Relaxed structures from a DFT study of NH2 adsorbed on hydroxylated wurtzite ZnO(10-10), with 3.0 terminal OH, 3.0 bridging OH and 3.0 H2O per nm²

They can include metastable forms and reference structures, such as a clean host or a free molecule. Learned potentials proposed many of the starting structures, and made any amorphous part.

A slab (H34NO80Zn64, net moment 1 μB), relaxed in r2SCAN+rVV10 with the first 88 atoms held:
179
Lattice="12.9027 0 0 0 10.3924 0 0 0 31" pbc="T T F"
H 1.854 4.167 5.003
H 8.318 4.17 5.008
H 1.847 9.373 5
H 8.319 9.37 5.009
H 6.069 4.037 5.57
H 12.515 4.037 5.569
H 6.075 9.238 5.571
H 12.517 9.236 5.568
O 1.286 4.003 5.761
O 5.088 4.026 5.765
O 7.744 4.007 5.762
O 11.533 4.026 5.764
O 1.282 9.206 5.76
O 5.092 9.226 5.764
O 7.747 9.205 5.763
O 11.533 9.224 5.76
H 4.942 3.122 6.176
H 11.389 3.121 6.174
H 4.946 8.321 6.171
H 11.388 8.32 6.169
H 1.544 2.453 6.562
H 7.999 2.456 6.565
H 1.546 7.647 6.561
H 8.002 7.651 6.565
O 4.84 1.925 7.349
O 11.291 1.925 7.347
Zn 1.596 5.087 7.326
Zn 8.048 5.091 7.327
O 4.841 7.121 7.347
O 11.292 7.121 7.347
Zn 1.595 10.286 7.326
Zn 8.048 10.287 7.33
Zn 4.858 0.016 7.388
Zn 11.307 0.016 7.384
O 1.598 1.899 7.387
O 8.049 1.902 7.389
Zn 4.857 5.213 7.388
Zn 11.308 5.212 7.388
O 1.599 7.095 7.386
O 8.051 7.097 7.39
Zn 3.285 2.573 8.286
Zn 6.37 2.577 8.334
Zn 9.738 2.574 8.288
Zn 12.822 2.575 8.333
O 3.223 4.545 8.29
O 9.675 4.546 8.292
Zn 3.287 7.769 8.285
Zn 6.372 7.772 8.333
Zn 9.739 7.77 8.288
Zn 12.823 7.772 8.332
O 3.223 9.742 8.289
O 9.676 9.742 8.292
O 0.008 4.541 8.365
O 6.46 4.542 8.366
O 0.007 9.737 8.365
O 6.46 9.737 8.367
O 3.217 1.942 10.145
O 9.669 1.943 10.146
O 3.217 7.139 10.144
O 9.669 7.139 10.147
O 0 1.941 10.18
O 6.451 1.942 10.181
Zn 0.002 5.164 10.217
Zn 3.221 5.161 10.169
Zn 6.453 5.164 10.218
Zn 9.673 5.161 10.171
O 0 7.138 10.18
O 6.451 7.138 10.181
Zn 0.001 10.359 10.217
Zn 3.221 10.357 10.169
Zn 6.452 10.36 10.218
Zn 9.673 10.357 10.171
Zn 1.617 2.58 11.08
Zn 4.825 2.575 11.082
Zn 8.068 2.58 11.08
Zn 11.278 2.576 11.082
O 1.624 4.546 11.136
O 4.824 4.545 11.131
O 8.075 4.546 11.136
O 11.277 4.545 11.132
Zn 1.617 7.777 11.079
Zn 4.826 7.771 11.081
Zn 8.068 7.777 11.08
Zn 11.279 7.772 11.082
O 1.623 9.742 11.136
O 4.824 9.74 11.131
O 8.075 9.743 11.136
O 11.276 9.74 11.132
Zn 1.612 0.003 12.983
O 1.613 1.972 12.961
O 4.846 1.96 12.958
O 8.048 1.963 12.954
O 11.273 1.968 12.966
Zn 1.61 5.194 12.983
Zn 4.843 5.179 12.982
Zn 8.061 5.184 12.989
Zn 11.289 5.187 12.979
O 1.603 7.162 12.951
O 4.84 7.153 12.955
O 8.053 7.156 12.952
O 11.29 7.16 12.955
Zn 4.848 10.382 12.982
Zn 8.056 10.389 12.99
Zn 11.282 10.389 12.981
Zn 3.237 2.577 13.905
Zn 6.452 2.563 13.941
Zn 9.646 2.575 13.923
Zn 12.896 2.592 13.891
O 6.452 4.546 13.922
O 9.677 4.549 13.891
O 0.004 4.568 13.92
O 3.22 4.551 13.893
Zn 3.22 7.79 13.872
Zn 6.45 7.77 13.91
Zn 9.667 7.795 13.873
Zn 12.9 7.78 13.904
O 6.452 9.744 13.928
O 0.002 9.756 13.903
O 3.224 9.763 13.904
O 9.669 9.768 13.916
Zn 3.307 0.023 15.74
Zn 3.27 5.187 15.726
Zn 9.772 5.187 15.729
O 3.207 7.149 15.715
O 9.671 7.155 15.715
Zn 9.736 0.036 15.762
Zn 12.835 0.002 15.752
O 6.444 1.939 15.801
O 3.265 1.995 15.776
O 9.594 1.996 15.791
O 12.893 1.974 15.762
Zn 6.394 5.171 15.773
Zn 12.834 5.197 15.777
O 6.443 7.146 15.787
O 12.9 7.168 15.783
Zn 6.384 10.377 15.789
Zn 1.615 2.512 16.734
Zn 11.258 2.638 16.685
O 1.612 4.519 16.691
O 11.296 4.549 16.735
O 4.808 4.562 16.714
O 8.104 4.554 16.665
Zn 1.62 7.718 16.745
Zn 8.077 7.692 16.738
Zn 4.813 7.816 16.684
Zn 11.267 7.844 16.68
O 1.62 9.72 16.661
O 4.824 9.721 16.727
O 8.067 9.689 16.687
O 11.289 9.751 16.706
Zn 4.881 2.627 16.844
Zn 7.983 2.522 16.942
H 1.661 5.077 17.513
H 8.149 5.124 17.477
H 8.163 10.223 17.52
H 1.629 10.281 17.485
H 4.587 0.426 17.898
H 11.309 0.542 17.876
H 4.689 5.737 17.858
H 11.186 5.749 17.892
O 1.79 1.401 18.305
O 11.175 1.437 18.312
O 1.924 6.639 18.317
O 4.575 6.627 18.315
O 8.366 6.634 18.332
O 11.042 6.653 18.308
O 4.402 1.303 18.366
O 8.566 1.294 18.369
N 6.389 3.168 18.429
H 3.409 1.33 18.506
H 10.189 1.414 18.512
H 3.593 6.659 18.511
H 10.064 6.666 18.506
H 6.378 4.149 18.716
H 1.15 1.547 19.006
H 1.341 6.802 19.064
H 7.81 6.851 19.085
H 8.107 1.392 19.207
H 6.032 2.624 19.217

A slab (H34NO80Zn64, net moment 1 μB), relaxed in r2SCAN+rVV10 with the first 88 atoms held:
179
Lattice="12.9027 0 0 0 10.3924 0 0 0 31" pbc="T T F"
H 1.854 4.167 5.003
H 8.318 4.17 5.008
H 1.847 9.373 5
H 8.319 9.37 5.009
H 6.069 4.037 5.57
H 12.515 4.037 5.569
H 6.075 9.238 5.571
H 12.517 9.236 5.568
O 1.286 4.003 5.761
O 5.088 4.026 5.765
O 7.744 4.007 5.762
O 11.533 4.026 5.764
O 1.282 9.206 5.76
O 5.092 9.226 5.764
O 7.747 9.205 5.763
O 11.533 9.224 5.76
H 4.942 3.122 6.176
H 11.389 3.121 6.174
H 4.946 8.321 6.171
H 11.388 8.32 6.169
H 1.544 2.453 6.562
H 7.999 2.456 6.565
H 1.546 7.647 6.561
H 8.002 7.651 6.565
O 4.84 1.925 7.349
O 11.291 1.925 7.347
Zn 1.596 5.087 7.326
Zn 8.048 5.091 7.327
O 4.841 7.121 7.347
O 11.292 7.121 7.347
Zn 1.595 10.286 7.326
Zn 8.048 10.287 7.33
Zn 4.858 0.016 7.388
Zn 11.307 0.016 7.384
O 1.598 1.899 7.387
O 8.049 1.902 7.389
Zn 4.857 5.213 7.388
Zn 11.308 5.212 7.388
O 1.599 7.095 7.386
O 8.051 7.097 7.39
Zn 3.285 2.573 8.286
Zn 6.37 2.577 8.334
Zn 9.738 2.574 8.288
Zn 12.822 2.575 8.333
O 3.223 4.545 8.29
O 9.675 4.546 8.292
Zn 3.287 7.769 8.285
Zn 6.372 7.772 8.333
Zn 9.739 7.77 8.288
Zn 12.823 7.772 8.332
O 3.223 9.742 8.289
O 9.676 9.742 8.292
O 0.008 4.541 8.365
O 6.46 4.542 8.366
O 0.007 9.737 8.365
O 6.46 9.737 8.367
O 3.217 1.942 10.145
O 9.669 1.943 10.146
O 3.217 7.139 10.144
O 9.669 7.139 10.147
O 0 1.941 10.18
O 6.451 1.942 10.181
Zn 0.002 5.164 10.217
Zn 3.221 5.161 10.169
Zn 6.453 5.164 10.218
Zn 9.673 5.161 10.171
O 0 7.138 10.18
O 6.451 7.138 10.181
Zn 0.001 10.359 10.217
Zn 3.221 10.357 10.169
Zn 6.452 10.36 10.218
Zn 9.673 10.357 10.171
Zn 1.617 2.58 11.08
Zn 4.825 2.575 11.082
Zn 8.068 2.58 11.08
Zn 11.278 2.576 11.082
O 1.624 4.546 11.136
O 4.824 4.545 11.131
O 8.075 4.546 11.136
O 11.277 4.545 11.132
Zn 1.617 7.777 11.079
Zn 4.826 7.771 11.081
Zn 8.068 7.777 11.08
Zn 11.279 7.772 11.082
O 1.623 9.742 11.136
O 4.824 9.74 11.131
O 8.075 9.743 11.136
O 11.276 9.74 11.132
O 1.601 1.96 12.952
O 4.838 1.964 12.955
O 8.054 1.966 12.952
O 11.292 1.957 12.956
Zn 1.605 5.193 12.99
Zn 4.831 5.193 12.981
Zn 8.063 5.199 12.983
Zn 11.3 5.187 12.983
O 1.597 7.16 12.953
O 4.821 7.165 12.965
O 8.064 7.168 12.961
O 11.298 7.157 12.958
Zn 1.61 10.381 12.989
Zn 4.838 10.383 12.979
Zn 8.061 10.39 12.983
Zn 11.295 10.376 12.982
Zn -0.001 2.575 13.91
Zn 3.216 2.6 13.874
Zn 6.448 2.585 13.905
Zn 9.671 2.594 13.872
O 0.002 4.549 13.928
O 3.218 4.572 13.916
O 6.453 4.561 13.903
O 9.675 4.567 13.904
Zn 0.002 7.76 13.941
Zn 3.195 7.771 13.922
Zn 6.444 7.788 13.892
Zn 9.688 7.774 13.905
O 0.001 9.743 13.922
O 3.226 9.746 13.891
O 9.671 9.748 13.893
O 6.455 9.765 13.92
O 3.219 1.959 15.715
O 9.659 1.954 15.716
Zn 9.759 5.22 15.741
Zn 3.322 10.384 15.728
Zn 9.722 10.384 15.726
Zn 6.382 0.001 15.777
O 6.448 1.972 15.783
O 12.894 1.952 15.788
Zn 3.284 5.233 15.762
Zn 6.383 5.199 15.753
Zn 12.836 5.181 15.79
O 12.896 7.136 15.802
O 3.143 7.192 15.79
O 6.441 7.171 15.763
O 9.714 7.191 15.774
Zn 12.846 10.369 15.772
Zn 1.626 2.497 16.739
Zn 8.072 2.522 16.745
Zn 4.815 2.648 16.68
Zn 11.264 2.622 16.686
O 1.617 4.494 16.687
O 8.071 4.524 16.662
O 11.275 4.527 16.728
O 4.837 4.555 16.707
Zn 8.066 7.709 16.734
Zn 4.806 7.835 16.686
O 4.844 9.746 16.736
O 8.064 9.717 16.691
O 1.654 9.751 16.664
O 11.261 9.759 16.713
Zn 11.331 7.825 16.84
Zn 1.532 7.721 16.94
H 1.711 5.03 17.52
H 8.082 5.085 17.486
H 1.698 10.32 17.477
H 8.113 10.274 17.513
H 11.139 0.541 17.856
H 4.734 0.554 17.894
H 11.043 5.628 17.899
H 4.853 5.739 17.877
O 1.913 1.439 18.332
O 8.376 1.444 18.318
O 11.026 1.431 18.314
O 4.59 1.458 18.309
O 4.719 6.634 18.313
O 8.247 6.6 18.306
O 2.11 6.493 18.368
O 10.859 6.505 18.365
N 12.838 8.381 18.436
H 3.611 1.472 18.506
H 10.044 1.464 18.511
H 9.866 6.532 18.506
H 3.733 6.611 18.512
H 12.826 9.363 18.717
H 7.608 6.746 19.008
H 7.794 1.607 19.064
H 1.36 1.657 19.086
H 1.647 6.59 19.204
H 12.473 7.841 19.223

A slab (H34NO80Zn64, net moment 1 μB), relaxed in r2SCAN+rVV10 with the first 88 atoms held:
179
Lattice="12.9027 0 0 0 10.3924 0 0 0 31" pbc="T T F"
H 1.854 4.167 5.003
H 8.318 4.17 5.008
H 1.847 9.373 5
H 8.319 9.37 5.009
H 6.069 4.037 5.57
H 12.515 4.037 5.569
H 6.075 9.238 5.571
H 12.517 9.236 5.568
O 1.286 4.003 5.761
O 5.088 4.026 5.765
O 7.744 4.007 5.762
O 11.533 4.026 5.764
O 1.282 9.206 5.76
O 5.092 9.226 5.764
O 7.747 9.205 5.763
O 11.533 9.224 5.76
H 4.942 3.122 6.176
H 11.389 3.121 6.174
H 4.946 8.321 6.171
H 11.388 8.32 6.169
H 1.544 2.453 6.562
H 7.999 2.456 6.565
H 1.546 7.647 6.561
H 8.002 7.651 6.565
O 4.84 1.925 7.349
O 11.291 1.925 7.347
Zn 1.596 5.087 7.326
Zn 8.048 5.091 7.327
O 4.841 7.121 7.347
O 11.292 7.121 7.347
Zn 1.595 10.286 7.326
Zn 8.048 10.287 7.33
Zn 4.858 0.016 7.388
Zn 11.307 0.016 7.384
O 1.598 1.899 7.387
O 8.049 1.902 7.389
Zn 4.857 5.213 7.388
Zn 11.308 5.212 7.388
O 1.599 7.095 7.386
O 8.051 7.097 7.39
Zn 3.285 2.573 8.286
Zn 6.37 2.577 8.334
Zn 9.738 2.574 8.288
Zn 12.822 2.575 8.333
O 3.223 4.545 8.29
O 9.675 4.546 8.292
Zn 3.287 7.769 8.285
Zn 6.372 7.772 8.333
Zn 9.739 7.77 8.288
Zn 12.823 7.772 8.332
O 3.223 9.742 8.289
O 9.676 9.742 8.292
O 0.008 4.541 8.365
O 6.46 4.542 8.366
O 0.007 9.737 8.365
O 6.46 9.737 8.367
O 3.217 1.942 10.145
O 9.669 1.943 10.146
O 3.217 7.139 10.144
O 9.669 7.139 10.147
O 0 1.941 10.18
O 6.451 1.942 10.181
Zn 0.002 5.164 10.217
Zn 3.221 5.161 10.169
Zn 6.453 5.164 10.218
Zn 9.673 5.161 10.171
O 0 7.138 10.18
O 6.451 7.138 10.181
Zn 0.001 10.359 10.217
Zn 3.221 10.357 10.169
Zn 6.452 10.36 10.218
Zn 9.673 10.357 10.171
Zn 1.617 2.58 11.08
Zn 4.825 2.575 11.082
Zn 8.068 2.58 11.08
Zn 11.278 2.576 11.082
O 1.624 4.546 11.136
O 4.824 4.545 11.131
O 8.075 4.546 11.136
O 11.277 4.545 11.132
Zn 1.617 7.777 11.079
Zn 4.826 7.771 11.081
Zn 8.068 7.777 11.08
Zn 11.279 7.772 11.082
O 1.623 9.742 11.136
O 4.824 9.74 11.131
O 8.075 9.743 11.136
O 11.276 9.74 11.132
Zn 1.595 0.002 12.971
Zn 4.841 0.005 12.962
Zn 8.062 0.002 12.973
O 1.608 1.971 12.98
O 4.84 1.973 12.977
O 8.054 1.969 12.965
O 11.297 1.965 12.974
Zn 1.599 5.193 12.978
Zn 4.836 5.192 12.969
Zn 8.071 5.201 12.975
Zn 11.295 5.189 12.975
O 1.59 7.164 12.963
O 4.839 7.166 12.97
O 8.056 7.171 12.964
O 11.293 7.163 12.969
Zn 11.287 10.385 12.975
Zn 3.222 2.605 13.886
Zn 6.456 2.616 13.888
Zn 9.672 2.6 13.874
Zn 12.901 2.595 13.918
O 3.218 4.572 13.919
O 6.455 4.588 13.932
O 9.676 4.572 13.922
Zn 3.207 7.793 13.852
Zn 6.454 7.793 13.888
Zn 9.675 7.798 13.873
Zn 12.895 7.789 13.914
O 0 9.769 13.946
O 3.226 9.769 13.913
O 9.664 9.773 13.931
O 0.001 4.571 13.951
O 6.443 9.773 13.951
Zn 3.206 0.054 15.698
Zn 6.459 0.075 15.742
Zn 3.279 5.232 15.737
Zn 9.77 5.234 15.745
O 3.193 7.209 15.732
O 9.669 7.201 15.744
Zn 9.753 0.027 15.755
Zn 12.809 0.018 15.782
O 0.006 1.991 15.827
O 3.25 1.997 15.794
O 6.456 2.016 15.796
O 9.653 1.991 15.751
Zn 6.397 5.24 15.763
Zn 12.823 5.216 15.792
O 6.458 7.226 15.8
O 12.887 7.191 15.814
Zn 8.085 2.601 16.748
Zn 4.838 2.734 16.678
Zn 11.267 2.674 16.693
O 1.62 4.559 16.725
O 4.834 4.65 16.746
O 8.072 4.598 16.709
Zn 4.811 7.748 16.668
Zn 11.267 7.867 16.718
O 1.618 9.748 16.719
O 4.825 9.749 16.732
Zn 1.622 2.559 16.77
O 11.281 4.581 16.774
Zn 1.598 7.725 16.768
Zn 8.088 7.73 16.766
O 8.052 9.766 16.761
O 11.274 9.784 16.779
H 1.671 5.11 17.548
H 8.119 5.153 17.532
H 1.637 10.293 17.543
H 4.704 10.144 17.63
H 8.084 10.242 17.615
H 11.143 0.549 17.886
H 4.715 5.789 17.936
H 11.177 5.778 17.934
O 10.985 1.453 18.324
O 1.923 1.486 18.373
O 8.121 1.635 18.435
O 1.944 6.692 18.366
O 4.575 6.691 18.367
O 8.367 6.689 18.368
O 11.04 6.681 18.355
H 10.013 1.468 18.484
H 3.586 6.714 18.548
N 5.096 1.97 18.596
H 10.063 6.702 18.555
H 6.076 1.655 18.662
H 3.336 1.116 18.765
O 4.308 0.824 18.957
H 1.325 1.644 19.109
H 1.358 6.856 19.109
H 7.776 6.87 19.103
H 8.173 2.152 19.244
H 4.966 2.655 19.34

A slab (H34NO80Zn64, net moment 1 μB), relaxed in r2SCAN+rVV10 with the first 88 atoms held:
179
Lattice="12.9027 0 0 0 10.3924 0 0 0 31" pbc="T T F"
H 1.854 4.167 5.003
H 8.318 4.17 5.008
H 1.847 9.373 5
H 8.319 9.37 5.009
H 6.069 4.037 5.57
H 12.515 4.037 5.569
H 6.075 9.238 5.571
H 12.517 9.236 5.568
O 1.286 4.003 5.761
O 5.088 4.026 5.765
O 7.744 4.007 5.762
O 11.533 4.026 5.764
O 1.282 9.206 5.76
O 5.092 9.226 5.764
O 7.747 9.205 5.763
O 11.533 9.224 5.76
H 4.942 3.122 6.176
H 11.389 3.121 6.174
H 4.946 8.321 6.171
H 11.388 8.32 6.169
H 1.544 2.453 6.562
H 7.999 2.456 6.565
H 1.546 7.647 6.561
H 8.002 7.651 6.565
O 4.84 1.925 7.349
O 11.291 1.925 7.347
Zn 1.596 5.087 7.326
Zn 8.048 5.091 7.327
O 4.841 7.121 7.347
O 11.292 7.121 7.347
Zn 1.595 10.286 7.326
Zn 8.048 10.287 7.33
Zn 4.858 0.016 7.388
Zn 11.307 0.016 7.384
O 1.598 1.899 7.387
O 8.049 1.902 7.389
Zn 4.857 5.213 7.388
Zn 11.308 5.212 7.388
O 1.599 7.095 7.386
O 8.051 7.097 7.39
Zn 3.285 2.573 8.286
Zn 6.37 2.577 8.334
Zn 9.738 2.574 8.288
Zn 12.822 2.575 8.333
O 3.223 4.545 8.29
O 9.675 4.546 8.292
Zn 3.287 7.769 8.285
Zn 6.372 7.772 8.333
Zn 9.739 7.77 8.288
Zn 12.823 7.772 8.332
O 3.223 9.742 8.289
O 9.676 9.742 8.292
O 0.008 4.541 8.365
O 6.46 4.542 8.366
O 0.007 9.737 8.365
O 6.46 9.737 8.367
O 3.217 1.942 10.145
O 9.669 1.943 10.146
O 3.217 7.139 10.144
O 9.669 7.139 10.147
O 0 1.941 10.18
O 6.451 1.942 10.181
Zn 0.002 5.164 10.217
Zn 3.221 5.161 10.169
Zn 6.453 5.164 10.218
Zn 9.673 5.161 10.171
O 0 7.138 10.18
O 6.451 7.138 10.181
Zn 0.001 10.359 10.217
Zn 3.221 10.357 10.169
Zn 6.452 10.36 10.218
Zn 9.673 10.357 10.171
Zn 1.617 2.58 11.08
Zn 4.825 2.575 11.082
Zn 8.068 2.58 11.08
Zn 11.278 2.576 11.082
O 1.624 4.546 11.136
O 4.824 4.545 11.131
O 8.075 4.546 11.136
O 11.277 4.545 11.132
Zn 1.617 7.777 11.079
Zn 4.826 7.771 11.081
Zn 8.068 7.777 11.08
Zn 11.279 7.772 11.082
O 1.623 9.742 11.136
O 4.824 9.74 11.131
O 8.075 9.743 11.136
O 11.276 9.74 11.132
O 1.596 7.157 12.949
O 1.598 1.963 12.953
O 4.842 1.961 12.957
O 8.05 1.962 12.951
O 11.295 1.959 12.957
Zn 1.608 5.189 12.99
Zn 4.838 5.182 12.985
Zn 8.061 5.191 12.989
Zn 11.294 5.183 12.986
O 4.843 7.154 12.953
O 8.05 7.16 12.952
O 11.295 7.155 12.957
Zn 1.606 10.387 12.988
Zn 4.84 10.381 12.983
Zn 8.057 10.386 12.99
Zn 11.29 10.379 12.983
Zn 3.217 2.584 13.877
Zn 6.451 2.581 13.913
Zn 9.669 2.583 13.876
Zn 12.9 2.581 13.917
O 0.003 4.558 13.932
O 3.22 4.556 13.909
O 6.454 4.558 13.924
O 9.673 4.556 13.903
Zn 3.216 7.779 13.868
Zn 6.449 7.777 13.91
Zn 9.671 7.778 13.877
Zn 12.901 7.772 13.921
O 0.001 9.75 13.922
O 3.221 9.753 13.902
O 6.45 9.755 13.93
O 9.671 9.751 13.903
O 3.215 1.955 15.726
O 9.663 1.956 15.722
Zn 9.754 5.191 15.75
O 3.212 7.16 15.713
O 9.662 7.156 15.725
Zn 3.298 10.383 15.747
Zn 9.748 10.384 15.749
O 6.45 1.962 15.789
O 12.9 1.958 15.793
Zn 3.297 5.196 15.757
Zn 6.386 5.194 15.782
Zn 12.836 5.188 15.794
O 0 7.16 15.799
O 6.446 7.167 15.787
Zn 6.379 10.382 15.79
Zn 12.823 10.379 15.778
Zn 4.823 2.643 16.685
Zn 11.267 2.63 16.699
O 1.618 4.505 16.697
O 4.837 4.548 16.729
O 8.069 4.514 16.688
O 11.284 4.537 16.732
Zn 4.813 7.83 16.689
Zn 11.269 7.824 16.71
O 1.613 9.707 16.68
O 4.827 9.744 16.749
O 8.066 9.711 16.695
O 11.28 9.734 16.732
Zn 1.624 2.499 16.756
Zn 8.075 2.509 16.758
Zn 1.626 7.698 16.774
Zn 8.072 7.705 16.757
H 1.658 5.04 17.534
H 8.116 5.07 17.512
H 1.641 10.243 17.511
H 8.119 10.268 17.517
H 11.185 0.538 17.912
H 4.724 0.556 17.899
H 11.175 5.74 17.929
H 4.759 5.761 17.927
O 8.381 1.425 18.322
O 11.04 1.443 18.32
O 4.596 1.461 18.32
O 1.96 6.587 18.305
O 8.36 6.615 18.32
O 11.015 6.644 18.326
O 4.569 6.662 18.319
O 1.922 1.444 18.351
H 3.56 6.637 18.442
H 3.619 1.5 18.516
H 10.059 1.456 18.516
H 10.032 6.65 18.512
H 1.322 1.644 19.075
H 7.814 1.594 19.08
H 7.79 6.779 19.076
H 1.633 6.976 19.123
H 2.661 10.027 19.507
N 2.679 9.027 19.746
H 3.68 8.796 19.751
